Relaxed structures from a DFT study of these cases:
- an S vacancy with added 2 F near the interface of amorphous SiO2 on monolayer MoS2
- an S vacancy near the interface of amorphous SiO2 on monolayer MoS2

They can include metastable forms and reference structures, such as a clean host or a free molecule. Learned potentials proposed many of the starting structures, and made any amorphous part.

A periodic cell (F2H8Mo16O86S31Si41, charge +1, net moment 1 μB), relaxed in r2SCAN+rVV10:
184
Lattice="12.6898 0 0 0 10.9897 0 0 0 22.2049" pbc="T T T"
S 2.563 2.716 1.492
S 5.736 2.685 1.521
S 8.908 2.689 1.539
S 12.078 2.68 1.517
S 7.311 5.44 1.54
S 10.495 5.446 1.527
S 0.999 5.479 1.517
S 4.128 5.476 1.526
S 5.726 8.207 1.546
S 8.905 8.202 1.539
S 12.072 8.195 1.542
S 7.316 10.944 1.544
S 10.484 10.937 1.534
S 0.961 10.966 1.532
S 4.161 10.967 1.529
S 2.57 8.221 1.579
Mo 0.992 1.805 3.06
Mo 4.143 1.804 3.053
Mo 7.317 1.786 3.103
Mo 10.498 1.781 3.099
Mo 2.562 4.541 3.054
Mo 5.708 4.524 3.081
Mo 8.91 4.522 3.089
Mo 12.102 4.528 3.066
Mo 0.973 7.29 3.108
Mo 4.15 7.288 3.115
Mo 7.318 7.28 3.088
Mo 10.49 7.275 3.093
Mo 5.731 10.043 3.108
Mo 8.897 10.022 3.099
Mo 12.071 10.027 3.088
Mo 2.565 10.085 3.112
F 2.562 2.727 4.281
S 1.019 0.043 4.649
S 4.154 0.02 4.643
S 5.697 2.701 4.64
S 12.114 2.712 4.62
S 0.994 5.425 4.637
S 4.123 5.425 4.642
S 7.309 5.436 4.64
S 10.506 5.433 4.635
S 10.478 10.934 4.642
S 8.913 2.7 4.657
S 2.559 8.225 4.665
S 5.746 8.199 4.656
S 8.899 8.182 4.652
S 12.07 8.194 4.659
S 7.32 10.949 4.666
F 1.712 0.651 6.157
O 11.107 1.444 7.096
H 4.496 8.554 7.287
O 4.542 9.512 7.34
H 10.741 0.647 7.494
O 10.928 4.029 7.665
H 10.154 8.345 7.699
O 9.604 9.148 7.696
H 11.979 6.963 7.779
O 0.588 2.824 7.928
O 11.052 6.716 7.861
O 7.124 9.882 7.977
Si 11.653 2.634 8.052
Si 5.583 10.108 8.439
O 5.211 0.677 8.612
Si 10.794 5.307 8.667
Si 8.345 9.102 8.717
O 3.053 2.182 8.841
O 7.938 7.584 9.097
Si 1.503 2.368 9.203
O 9.277 5.344 9.203
O 5.474 3.135 9.419
Si 4.513 1.846 9.475
O 6.564 5.424 9.473
O 11.332 2.276 9.614
O 0.862 0.945 9.725
O 11.953 5.141 9.776
Si 7.978 6.137 9.788
O 5.471 9.328 9.843
O 8.683 9.847 10.104
O 4 5.118 10.239
Si 5.492 4.508 10.268
Si 12.087 1.091 10.438
O 1.272 3.474 10.386
O 1.604 6.072 10.434
O 11.138 10.771 10.378
Si 0.543 4.881 10.727
O 3.67 7.639 10.651
Si 3.1 6.195 11.029
Si 4.481 8.949 11.049
Si 9.645 10.718 11.033
O 9.063 1.249 11.12
O 4.372 1.521 11.053
O 3.401 10.128 11.287
O 8.076 6.091 11.402
O 5.825 4.367 11.853
O 12.385 1.484 11.981
O 10.52 5.984 11.995
Si 3.697 0.506 12.11
O 9.093 3.676 12.176
O 0.145 5.005 12.306
O 6.933 2.143 12.406
Si 8.556 2.156 12.368
Si 9.101 5.298 12.364
O 5.407 8.75 12.367
O 0.688 10.091 12.492
O 9.689 10.103 12.537
O 2.317 1.159 12.628
O 3.093 5.98 12.643
O 12.483 7.623 12.744
Si 0.791 0.683 12.867
Si 11.841 6.149 12.914
Si 6.013 3.306 13.053
O 4.726 0.098 13.299
Si 0.649 8.79 13.449
Si 5.739 9.836 13.534
O 7.262 10.342 13.501
O 9.024 1.346 13.714
O 4.606 2.795 13.685
O 2.173 8.247 13.669
Si 8.813 10.713 13.776
O 8.823 5.611 13.914
Si 2.735 6.762 14.017
O 6.826 3.92 14.323
O 0.412 0.897 14.413
O 11.36 6.017 14.459
O 1.548 6.037 14.878
O 4.093 6.857 14.91
O 0.018 9.298 14.869
O 5.494 9.128 14.954
Si 9.854 6.056 15.073
Si 4.005 2.865 15.196
O 2.761 3.863 15.196
O 9.311 10.097 15.167
O 9.272 7.486 15.546
Si 0.227 10.756 15.559
O 3.508 1.417 15.706
Si 4.771 7.99 15.841
Si 6.709 3.692 15.925
Si 1.748 4.844 15.964
O 5.133 3.444 16.22
O 9.867 5.008 16.304
Si 9.203 8.924 16.268
O 7.542 2.371 16.396
O 0.452 3.972 16.445
O 1.574 10.731 16.448
O 11.699 0.246 16.466
O 3.616 8.717 16.716
O 7.307 4.934 16.79
Si 2.62 0.868 16.94
O 5.881 7.425 16.9
O 7.822 9.165 17.11
O 10.486 8.942 17.239
O 2.392 5.469 17.325
Si 8.785 4.927 17.504
O 9.55 1.139 17.576
O 1.839 2.082 17.664
Si 11.11 0.862 17.829
Si 8.301 2.117 17.817
Si 0.558 3.077 17.821
O 3.591 0.118 17.991
Si 6.625 8.436 17.951
Si 3.812 9.507 18.118
O 11.922 2.227 18.174
O 8.884 3.548 18.343
O 9.1 6.169 18.467
O 5.4 9.366 18.532
H 6.693 0.832 18.728
Si 11.101 9.122 18.719
O 12.614 8.534 18.762
O 7.286 1.557 18.945
Si 2.06 5.275 18.914
O 0.916 4.109 19.021
O 11.215 10.726 19.008
O 2.683 8.92 19.12
O 7.352 7.84 19.271
H 3.973 4.217 19.354
O 1.499 6.624 19.577
Si 8.835 7.258 19.631
Si 1.285 8.222 19.595
O 3.406 4.892 19.734
O 10.044 8.349 19.699
O 8.805 6.582 21.102
O 0.976 8.768 21.093
H 8.117 5.929 21.26
H 1.75 8.865 21.655

A periodic cell (F2H8Mo16O86S31Si41, charge +1, net moment 1 μB), relaxed in r2SCAN+rVV10:
184
Lattice="12.6898 0 0 0 10.9897 0 0 0 22.2049" pbc="T T T"
S 5.733 2.748 1.491
S 8.909 2.746 1.469
S 4.145 5.545 1.516
S 7.329 5.51 1.478
S 10.527 5.477 1.503
S 8.911 8.247 1.483
S 12.088 8.195 1.53
S 5.727 8.294 1.506
S 7.296 10.986 1.494
S 10.491 10.965 1.497
S 4.119 0.058 1.574
S 12.118 2.71 1.621
S 1.027 5.479 1.57
S 2.56 8.275 1.589
S 0.956 0.031 1.653
S 2.485 2.721 1.761
Mo 7.337 1.839 3.036
Mo 5.759 4.604 3.039
Mo 8.911 4.577 3.033
Mo 7.325 7.345 3.034
Mo 8.889 10.063 3.044
Mo 10.435 1.82 3.061
Mo 4.235 1.895 3.116
Mo 2.659 4.647 3.127
Mo 12.07 4.579 3.112
Mo 0.979 7.298 3.12
Mo 10.476 7.309 3.057
Mo 4.184 7.368 3.09
Mo 12.035 10.001 3.089
Mo 5.719 10.113 3.09
Mo 2.553 10.082 3.164
Mo 0.886 1.779 3.347
F 3.201 3.127 4.42
S 7.33 0.018 4.615
S 5.839 2.786 4.62
S 8.876 2.757 4.608
S 7.341 5.514 4.592
S 10.453 5.502 4.623
S 4.242 5.573 4.641
S 8.889 8.239 4.604
S 5.778 8.276 4.625
S 10.436 10.957 4.612
S 4.151 0.078 4.674
S 11.857 2.795 4.652
S 1.01 5.453 4.679
S 2.583 8.224 4.677
S 12.036 8.178 4.651
S 0.874 10.784 4.699
F 1.49 2.13 5.185
O 11.085 1.423 7.121
H 4.497 8.531 7.303
O 4.527 9.49 7.362
H 10.728 0.622 7.52
O 10.922 4.013 7.676
H 10.146 8.325 7.698
O 9.595 9.128 7.692
H 11.975 6.941 7.76
O 0.576 2.795 7.942
O 11.048 6.7 7.855
O 7.116 9.868 7.976
Si 11.642 2.615 8.067
Si 5.579 10.097 8.447
O 5.203 0.666 8.609
Si 10.791 5.296 8.671
Si 8.338 9.09 8.716
O 3.044 2.165 8.853
O 7.928 7.574 9.103
Si 1.496 2.358 9.219
O 9.275 5.339 9.21
O 5.468 3.123 9.424
Si 4.509 1.833 9.48
O 6.561 5.41 9.479
O 11.325 2.269 9.634
O 0.857 0.936 9.749
O 11.954 5.139 9.778
Si 7.974 6.127 9.794
O 5.478 9.332 9.86
O 8.682 9.84 10.099
O 3.996 5.105 10.247
Si 5.488 4.495 10.274
O 1.27 3.472 10.394
O 1.605 6.07 10.441
O 11.134 10.762 10.391
Si 12.081 1.084 10.457
Si 0.543 4.88 10.732
O 3.683 7.627 10.651
Si 3.102 6.188 11.035
Si 9.638 10.708 11.036
O 9.056 1.239 11.124
O 4.376 1.503 11.057
Si 4.484 8.94 11.06
O 3.397 10.113 11.298
O 8.072 6.081 11.408
O 5.823 4.356 11.859
O 12.377 1.478 12
O 10.518 5.978 12.001
Si 3.694 0.494 12.117
O 9.091 3.667 12.181
O 0.144 5.003 12.311
O 6.931 2.134 12.415
Si 8.554 2.147 12.374
Si 9.1 5.29 12.369
O 5.404 8.74 12.38
O 0.685 10.087 12.502
O 9.678 10.09 12.539
O 2.315 1.154 12.628
O 3.094 5.979 12.649
O 12.479 7.62 12.755
Si 0.791 0.678 12.878
Si 11.839 6.145 12.92
Si 6.011 3.296 13.061
O 4.72 0.089 13.309
Si 0.647 8.786 13.46
Si 5.735 9.829 13.545
O 7.257 10.338 13.511
O 9.025 1.337 13.718
O 4.604 2.787 13.693
O 2.171 8.243 13.677
Si 8.809 10.704 13.781
O 8.821 5.604 13.919
Si 2.735 6.759 14.025
O 6.825 3.911 14.33
O 0.424 0.893 14.427
O 11.36 6.008 14.464
O 1.547 6.033 14.884
O 4.091 6.854 14.92
O 0.019 9.296 14.882
O 5.493 9.123 14.967
Si 9.853 6.046 15.077
Si 4.004 2.859 15.204
O 2.765 3.862 15.207
O 9.311 10.088 15.171
O 9.274 7.477 15.553
Si 0.228 10.753 15.572
O 3.501 1.412 15.713
Si 6.709 3.684 15.932
Si 4.771 7.985 15.853
Si 1.749 4.843 15.973
O 5.134 3.432 16.229
O 9.865 4.994 16.305
Si 9.206 8.915 16.273
O 7.544 2.366 16.405
O 11.695 0.249 16.469
O 0.455 3.968 16.454
O 1.569 10.728 16.471
O 3.618 8.713 16.728
O 7.305 4.928 16.795
O 5.881 7.419 16.912
Si 2.62 0.865 16.953
O 7.827 9.156 17.118
O 10.493 8.938 17.24
O 2.389 5.473 17.334
Si 8.784 4.923 17.507
O 9.551 1.138 17.591
O 1.843 2.082 17.678
Si 11.112 0.861 17.837
Si 8.302 2.115 17.829
Si 0.56 3.076 17.832
O 3.597 0.117 18
Si 6.629 8.431 17.96
Si 3.816 9.506 18.129
O 11.925 2.225 18.184
O 8.881 3.548 18.354
O 9.103 6.172 18.458
O 5.405 9.363 18.54
H 6.695 0.829 18.743
Si 11.109 9.118 18.72
O 12.62 8.529 18.762
Si 2.061 5.276 18.924
O 7.286 1.556 18.957
O 0.916 4.111 19.03
O 11.223 10.722 19.012
O 2.689 8.92 19.132
O 7.356 7.835 19.281
H 3.97 4.21 19.358
O 1.505 6.625 19.592
Si 8.843 7.254 19.629
Si 1.289 8.224 19.603
O 3.409 4.89 19.738
O 10.051 8.346 19.7
O 8.825 6.566 21.094
O 0.972 8.78 21.096
H 8.133 5.918 21.254
H 1.744 8.894 21.659

A periodic cell (F2H8Mo16O86S31Si41, charge +1, net moment 1 μB), relaxed in r2SCAN+rVV10:
184
Lattice="12.6898 0 0 0 10.9897 0 0 0 22.2049" pbc="T T T"
S 4.252 5.647 1.381
S 0.942 0.07 1.47
S 4.184 0.092 1.468
S 7.324 0.087 1.499
S 10.454 0.073 1.492
S 2.612 2.814 1.5
S 5.729 2.8 1.502
S 8.889 2.816 1.526
S 7.34 5.537 1.525
S 10.489 5.544 1.536
S 0.889 5.658 1.484
S 2.594 8.346 1.479
S 5.78 8.338 1.467
S 8.912 8.306 1.495
S 12.021 8.339 1.485
S 12.045 2.784 1.581
Mo 2.692 4.887 2.916
Mo 4.164 1.865 3.047
Mo 4.202 7.42 3.02
Mo 7.329 7.396 3.045
Mo 0.959 7.504 3.026
Mo 5.746 10.144 3.045
Mo 2.57 10.171 3.022
Mo 0.988 1.737 3.114
Mo 7.299 1.909 3.078
Mo 10.421 1.859 3.095
Mo 5.721 4.649 3.052
Mo 8.914 4.639 3.096
Mo 12.011 4.702 3.145
Mo 10.475 7.388 3.072
Mo 8.89 10.128 3.055
Mo 12.048 10.152 3.05
F 1.144 3.69 3.459
F 2.627 2.307 4.395
S 10.445 0.025 4.621
S 4.169 0.057 4.592
S 7.31 0.063 4.621
S 5.683 2.818 4.621
S 4.163 5.593 4.605
S 7.304 5.564 4.619
S 1.003 5.803 4.642
S 5.758 8.316 4.599
S 8.886 8.303 4.62
S 12.053 8.344 4.611
S 2.596 8.357 4.569
S 0.964 10.97 4.647
S 11.951 2.716 4.683
S 8.864 2.803 4.658
S 10.46 5.587 4.686
O 11.084 1.368 7.155
H 4.524 8.582 7.189
O 4.543 9.534 7.316
H 10.711 0.582 7.569
O 10.935 3.976 7.681
H 10.167 8.32 7.715
O 9.618 9.123 7.715
H 11.984 6.896 7.754
O 0.588 2.736 7.932
O 11.055 6.665 7.862
O 7.129 9.844 7.978
Si 11.648 2.576 8.076
Si 5.589 10.079 8.437
O 5.231 0.647 8.65
Si 10.795 5.26 8.676
Si 8.35 9.069 8.724
O 3.052 2.125 8.861
O 7.952 7.549 9.1
Si 1.502 2.317 9.225
O 9.277 5.302 9.209
O 5.465 3.115 9.428
Si 4.52 1.817 9.499
O 6.565 5.396 9.485
O 11.344 2.248 9.648
O 0.864 0.898 9.759
O 11.951 5.101 9.788
Si 7.983 6.103 9.795
O 5.457 9.263 9.818
O 8.675 9.818 10.113
Si 5.49 4.485 10.281
O 4.002 5.101 10.252
O 1.271 3.437 10.391
O 1.598 6.033 10.45
O 11.133 10.737 10.391
Si 12.087 1.052 10.467
Si 0.54 4.843 10.74
O 3.642 7.619 10.681
Si 3.092 6.166 11.048
Si 4.479 8.921 11.045
Si 9.639 10.686 11.042
O 9.06 1.219 11.128
O 4.384 1.511 11.081
O 3.417 10.117 11.277
O 8.083 6.061 11.409
O 5.824 4.339 11.866
O 12.383 1.443 12.01
O 10.525 5.958 12.006
Si 3.704 0.482 12.124
O 9.099 3.647 12.181
O 0.142 4.963 12.32
O 6.935 2.118 12.417
Si 8.559 2.128 12.376
Si 9.107 5.269 12.371
O 5.418 8.73 12.354
O 0.7 10.054 12.51
O 9.687 10.072 12.546
O 2.321 1.131 12.637
O 3.087 5.94 12.66
O 12.497 7.585 12.761
Si 0.8 0.646 12.887
Si 11.845 6.115 12.928
Si 6.012 3.277 13.066
O 4.722 0.06 13.318
Si 0.66 8.754 13.468
Si 5.744 9.803 13.534
O 7.262 10.323 13.502
O 9.029 1.319 13.721
O 4.607 2.761 13.7
O 2.184 8.213 13.688
Si 8.812 10.687 13.783
O 8.824 5.577 13.921
Si 2.739 6.724 14.036
O 6.825 3.89 14.337
O 0.431 0.86 14.435
O 11.361 5.985 14.471
O 1.55 6.006 14.9
O 4.099 6.815 14.925
O 5.515 9.075 14.947
O 0.027 9.263 14.888
Si 9.852 6.024 15.082
Si 4.007 2.831 15.212
O 2.771 3.837 15.218
O 9.306 10.068 15.173
O 9.266 7.454 15.551
Si 0.232 10.72 15.579
O 3.5 1.384 15.718
Si 4.784 7.953 15.846
Si 6.713 3.655 15.938
Si 1.753 4.814 15.986
O 5.139 3.398 16.237
O 9.866 4.976 16.312
Si 9.198 8.893 16.272
O 7.553 2.337 16.404
O 11.695 0.216 16.47
O 0.458 3.938 16.463
O 1.57 10.699 16.482
O 3.633 8.699 16.71
O 7.308 4.897 16.805
O 5.886 7.389 16.913
Si 2.622 0.837 16.961
O 7.82 9.135 17.117
O 10.483 8.912 17.238
O 2.392 5.44 17.349
Si 8.788 4.892 17.515
O 9.553 1.101 17.597
O 1.846 2.054 17.688
Si 11.115 0.826 17.84
Si 8.306 2.083 17.829
Si 0.561 3.044 17.84
O 3.601 0.088 18.005
Si 6.63 8.403 17.963
Si 3.819 9.476 18.121
O 11.926 2.191 18.186
O 8.891 3.513 18.354
O 9.105 6.134 18.477
O 5.404 9.33 18.544
H 6.69 0.805 18.739
O 12.621 8.49 18.727
Si 11.111 9.084 18.713
Si 2.057 5.244 18.939
O 7.285 1.528 18.955
O 0.912 4.078 19.04
O 11.23 10.686 19.014
O 2.688 8.877 19.11
O 7.363 7.811 19.281
H 3.947 4.157 19.41
O 1.498 6.595 19.6
Si 8.846 7.227 19.637
Si 1.282 8.194 19.582
O 10.061 8.312 19.701
O 3.399 4.861 19.764
O 8.82 6.558 21.112
O 0.948 8.776 21.06
H 8.111 5.931 21.285
H 1.71 8.848 21.645

A periodic cell (F2H8Mo16O86S31Si41, charge +1, net moment 1 μB), relaxed in r2SCAN+rVV10:
184
Lattice="12.6898 0 0 0 10.9897 0 0 0 22.2049" pbc="T T T"
S 0.851 0.045 1.542
S 10.377 0.018 1.545
S 5.622 2.749 1.543
S 2.448 2.786 1.504
S 8.791 2.758 1.55
S 11.966 2.754 1.519
S 4.016 5.544 1.541
S 7.199 5.503 1.55
S 10.385 5.518 1.536
S 0.888 5.554 1.527
S 8.796 8.27 1.545
S 4.045 0.047 1.556
S 7.205 0.023 1.554
S 2.466 8.295 1.601
S 5.617 8.272 1.554
S 11.969 8.271 1.555
Mo 0.867 1.875 3.062
Mo 4.018 1.876 3.079
Mo 7.204 1.853 3.119
Mo 10.385 1.852 3.104
Mo 2.445 4.611 3.066
Mo 5.597 4.588 3.096
Mo 8.801 4.591 3.099
Mo 11.99 4.602 3.073
Mo 7.212 7.344 3.096
Mo 10.383 7.348 3.102
Mo 0.865 7.361 3.121
Mo 4.043 7.356 3.131
Mo 5.625 10.102 3.111
Mo 8.793 10.091 3.107
Mo 11.964 10.107 3.109
Mo 2.446 10.158 3.136
F 2.44 2.803 4.289
S 12.003 2.785 4.622
S 0.878 5.496 4.648
S 7.201 5.503 4.649
S 10.397 5.506 4.644
S 7.215 0.022 4.675
S 10.368 0.017 4.652
S 0.84 0.085 4.658
S 3.976 0.129 4.684
S 5.589 2.769 4.661
S 8.804 2.769 4.668
S 4.008 5.489 4.656
S 2.45 8.292 4.683
S 5.642 8.26 4.662
S 8.792 8.252 4.66
S 11.959 8.271 4.671
F 3.263 0.88 6.099
O 11.16 1.416 7.101
H 4.553 8.61 7.204
O 4.591 9.566 7.298
H 10.772 0.628 7.498
O 10.984 4.008 7.667
H 10.206 8.344 7.706
O 9.657 9.147 7.706
H 12.026 6.942 7.8
O 0.641 2.777 7.926
O 11.099 6.695 7.873
O 7.169 9.866 7.976
Si 11.702 2.609 8.054
Si 5.628 10.104 8.433
O 5.282 0.669 8.664
Si 10.835 5.283 8.672
Si 8.392 9.092 8.719
O 3.098 2.156 8.87
O 7.998 7.57 9.094
Si 1.547 2.34 9.218
O 9.314 5.318 9.2
O 5.51 3.142 9.425
Si 4.564 1.844 9.501
O 6.603 5.425 9.479
O 11.377 2.256 9.616
O 0.902 0.918 9.738
O 11.984 5.113 9.79
Si 8.025 6.124 9.788
O 5.483 9.265 9.799
O 8.714 9.84 10.109
O 4.042 5.133 10.245
Si 5.53 4.513 10.277
Si 12.125 1.069 10.446
O 1.304 3.45 10.393
O 1.632 6.047 10.443
O 11.172 10.754 10.385
Si 0.575 4.856 10.74
O 3.659 7.648 10.687
Si 3.124 6.187 11.044
Si 4.51 8.945 11.037
Si 9.678 10.707 11.039
O 9.101 1.24 11.125
O 4.427 1.545 11.085
O 3.459 10.152 11.264
O 8.123 6.08 11.402
O 5.861 4.366 11.862
O 12.42 1.465 11.989
O 10.563 5.98 12.003
Si 3.742 0.512 12.12
O 9.139 3.668 12.18
O 0.178 4.983 12.32
O 5.452 8.758 12.344
O 6.973 2.144 12.413
Si 8.597 2.15 12.373
Si 9.145 5.29 12.368
O 0.739 10.076 12.498
O 9.721 10.093 12.542
O 2.355 1.155 12.632
O 3.119 5.956 12.655
O 12.534 7.606 12.751
Si 0.833 0.669 12.873
Si 11.882 6.137 12.924
Si 6.05 3.303 13.061
O 4.755 0.085 13.315
Si 0.695 8.776 13.457
Si 5.775 9.826 13.53
O 7.295 10.342 13.504
O 9.064 1.339 13.718
O 4.646 2.787 13.696
O 2.218 8.233 13.681
Si 8.847 10.707 13.781
O 8.862 5.6 13.918
Si 2.77 6.743 14.028
O 6.862 3.917 14.332
O 0.453 0.883 14.419
O 11.396 6.013 14.468
O 1.58 6.025 14.891
O 4.129 6.833 14.92
O 5.536 9.098 14.941
O 0.059 9.285 14.874
Si 9.888 6.049 15.079
Si 4.044 2.857 15.207
O 2.802 3.856 15.21
O 9.343 10.089 15.171
O 9.298 7.478 15.548
Si 0.265 10.743 15.565
O 3.545 1.409 15.717
Si 4.809 7.973 15.84
Si 6.748 3.683 15.933
Si 1.783 4.833 15.977
O 5.173 3.432 16.232
O 9.904 5.004 16.312
Si 9.23 8.916 16.271
O 7.583 2.361 16.398
O 11.734 0.232 16.468
O 0.488 3.957 16.455
O 1.609 10.721 16.457
O 3.657 8.711 16.71
O 7.346 4.922 16.803
Si 2.656 0.857 16.95
O 5.916 7.411 16.904
O 7.848 9.159 17.11
O 10.511 8.931 17.242
O 2.422 5.459 17.339
Si 8.825 4.915 17.515
O 9.586 1.12 17.583
O 1.876 2.071 17.676
Si 11.147 0.845 17.833
Si 8.341 2.104 17.82
Si 0.592 3.062 17.831
O 3.626 0.104 18
Si 6.657 8.425 17.954
Si 3.844 9.492 18.119
O 11.957 2.21 18.18
O 8.928 3.532 18.346
O 9.138 6.151 18.485
O 5.43 9.348 18.538
H 6.725 0.825 18.729
O 12.647 8.511 18.742
Si 11.136 9.105 18.718
O 7.322 1.547 18.947
Si 2.09 5.261 18.928
O 0.946 4.095 19.032
O 11.256 10.708 19.012
O 2.712 8.899 19.114
O 7.389 7.83 19.271
H 3.999 4.198 19.371
O 1.529 6.609 19.594
Si 8.869 7.248 19.64
Si 1.311 8.208 19.59
O 3.435 4.877 19.748
O 10.084 8.334 19.705
O 8.825 6.586 21.117
O 0.979 8.77 21.077
H 8.113 5.963 21.285
H 1.736 8.843 21.668

A periodic cell (F2H8Mo16O86S31Si41, charge +2), relaxed in r2SCAN+rVV10:
184
Lattice="12.6898 0 0 0 10.9897 0 0 0 22.2049" pbc="T T T"
S 2.58 2.726 1.437
S 5.75 2.674 1.482
S 8.913 2.679 1.51
S 12.076 2.682 1.473
S 7.319 5.433 1.505
S 10.492 5.439 1.49
S 1.001 5.474 1.465
S 4.144 5.472 1.475
S 2.583 8.194 1.498
S 5.736 8.201 1.51
S 8.906 8.196 1.51
S 12.066 8.176 1.496
S 7.322 10.932 1.518
S 10.47 10.93 1.505
S 0.958 10.955 1.514
S 4.186 10.957 1.478
Mo 4.148 1.796 3.008
Mo 0.998 1.855 3.009
Mo 2.574 4.545 3.002
Mo 5.716 4.514 3.041
Mo 12.102 4.523 3.027
Mo 2.607 10.032 3.046
Mo 7.323 1.773 3.073
Mo 10.508 1.774 3.07
Mo 8.914 4.514 3.058
Mo 0.984 7.285 3.052
Mo 4.153 7.277 3.07
Mo 7.322 7.27 3.058
Mo 10.493 7.261 3.061
Mo 5.734 10.036 3.078
Mo 8.897 10.015 3.079
Mo 12.032 9.994 3.064
F 2.568 2.734 4.236
S 0.974 10.969 4.42
S 4.149 0.017 4.606
S 5.697 2.692 4.601
S 8.919 2.692 4.628
S 12.123 2.722 4.593
S 1.007 5.427 4.587
S 4.129 5.415 4.597
S 7.309 5.425 4.608
S 10.51 5.424 4.605
S 2.571 8.203 4.619
S 5.746 8.188 4.624
S 8.9 8.168 4.627
S 12.073 8.163 4.624
S 7.318 10.939 4.644
S 10.469 10.93 4.628
F 1.023 0.008 6.004
O 11.111 1.476 7.075
O 4.528 9.544 7.305
H 4.338 8.606 7.39
H 10.7 0.708 7.489
O 9.572 9.119 7.649
O 10.96 4.055 7.665
H 10.14 8.33 7.696
O 0.61 2.797 7.916
O 11.103 6.736 7.905
H 12 7.059 8.045
O 7.106 9.869 7.952
Si 11.668 2.651 8.056
Si 5.572 10.112 8.431
O 5.228 0.686 8.623
Si 10.807 5.318 8.693
Si 8.33 9.096 8.701
O 3.06 2.167 8.849
O 7.936 7.583 9.102
Si 1.512 2.359 9.219
O 9.279 5.346 9.195
O 5.475 3.144 9.438
Si 4.525 1.85 9.498
O 6.569 5.423 9.498
O 11.342 2.276 9.607
O 0.862 0.934 9.721
O 11.955 5.132 9.804
Si 7.984 6.137 9.803
O 5.434 9.296 9.805
O 8.68 9.87 10.065
Si 5.5 4.511 10.304
O 4.008 5.121 10.274
Si 12.088 1.084 10.441
O 1.269 3.464 10.392
O 11.13 10.774 10.362
O 1.607 6.06 10.451
O 3.652 7.64 10.683
Si 0.548 4.873 10.755
Si 9.635 10.725 11.018
O 9.057 1.257 11.113
O 4.382 1.527 11.072
Si 3.098 6.191 11.064
Si 4.476 8.95 11.052
O 3.408 10.139 11.284
O 8.098 6.097 11.413
O 5.838 4.368 11.886
O 12.386 1.473 11.981
O 10.538 5.984 12.015
Si 3.7 0.508 12.126
O 9.099 3.678 12.179
O 0.155 4.995 12.333
O 5.43 8.77 12.348
O 6.937 2.144 12.429
Si 8.562 2.159 12.373
Si 9.117 5.299 12.38
O 0.698 10.086 12.51
O 9.677 10.096 12.514
O 2.317 1.165 12.627
O 3.08 5.973 12.674
O 12.504 7.617 12.772
Si 0.795 0.68 12.877
Si 11.855 6.147 12.94
Si 6.023 3.306 13.089
O 4.722 0.096 13.317
Si 0.663 8.791 13.477
Si 5.749 9.842 13.534
O 7.267 10.36 13.504
O 9.048 1.343 13.708
O 4.612 2.811 13.729
O 2.186 8.249 13.702
Si 8.823 10.712 13.768
O 8.836 5.606 13.93
Si 2.742 6.761 14.052
O 0.421 0.904 14.423
O 6.851 3.903 14.359
O 11.373 6.015 14.482
O 1.559 6.046 14.93
O 4.109 6.848 14.93
O 5.519 9.112 14.945
O 0.03 9.31 14.894
Si 9.864 6.049 15.091
Si 4.03 2.872 15.249
O 9.33 10.086 15.152
O 2.821 3.912 15.304
O 9.278 7.475 15.572
Si 0.23 10.773 15.576
O 3.495 1.429 15.736
Si 4.796 7.988 15.845
Si 6.751 3.665 15.96
Si 1.769 4.876 16.038
O 5.183 3.394 16.274
O 9.887 4.998 16.32
Si 9.213 8.927 16.265
O 7.607 2.356 16.427
O 11.693 0.272 16.472
O 0.485 3.979 16.507
O 1.56 10.757 16.492
O 3.643 8.729 16.713
O 7.333 4.913 16.83
O 5.904 7.428 16.91
Si 2.625 0.878 16.98
O 7.836 9.181 17.11
O 10.5 8.954 17.237
O 2.362 5.537 17.411
Si 8.816 4.913 17.527
O 9.573 1.107 17.684
O 1.87 2.092 17.737
Si 11.146 0.854 17.866
Si 8.335 2.112 17.866
Si 0.583 3.082 17.879
O 3.599 0.112 18.02
Si 6.647 8.446 17.956
Si 3.828 9.5 18.123
O 11.953 2.218 18.227
O 8.93 3.542 18.381
O 9.134 6.157 18.49
O 5.414 9.358 18.55
H 6.666 0.891 18.746
O 12.655 8.488 18.727
Si 11.146 9.097 18.701
O 7.289 1.583 18.985
Si 2.058 5.288 18.997
O 11.311 10.695 19.027
O 0.92 4.116 19.09
O 2.69 8.896 19.112
H 4.004 4.263 19.342
O 7.394 7.857 19.273
Si 8.871 7.265 19.629
Si 1.305 8.21 19.615
O 1.514 6.617 19.735
O 10.094 8.343 19.706
O 3.416 4.879 19.788
O 8.824 6.59 21.11
O 1.009 8.78 21.126
H 0.731 9.701 21.14
H 8.213 5.851 21.185
